Relaxed crystal structures

Li2MgHfS4 (I-4m2), relaxed in r2SCAN+rVV10:
{"group": "I-4m2", "cell": {"a": 5.126, "c": 10.532}, "sites": [["Li", "2a", 0, 0, 0], ["Li", "2c", 0, 0.5, 0.25], ["Mg", "2b", 0, 0, 0.5], ["Hf", "2d", 0, 0.5, 0.75], ["S", "4e", 0, 0, 0.2551], ["S", "4f", 0, 0.5, 0.513]]}

Li2MgHfS4 (C2/m), relaxed in r2SCAN+rVV10:
{"group": "C2/m", "cell": {"a": 12.273, "b": 3.664, "c": 6.343, "beta": 100.53}, "sites": [["Li", "4i", 0.2562, 0, 0.7323], ["Mg", "2d", 0, 0.5, 0.5], ["Hf", "2a", 0, 0, 0], ["S", "4i", 0.1189, 0, 0.37], ["S", "4i", 0.6208, 0, 0.8825]]}
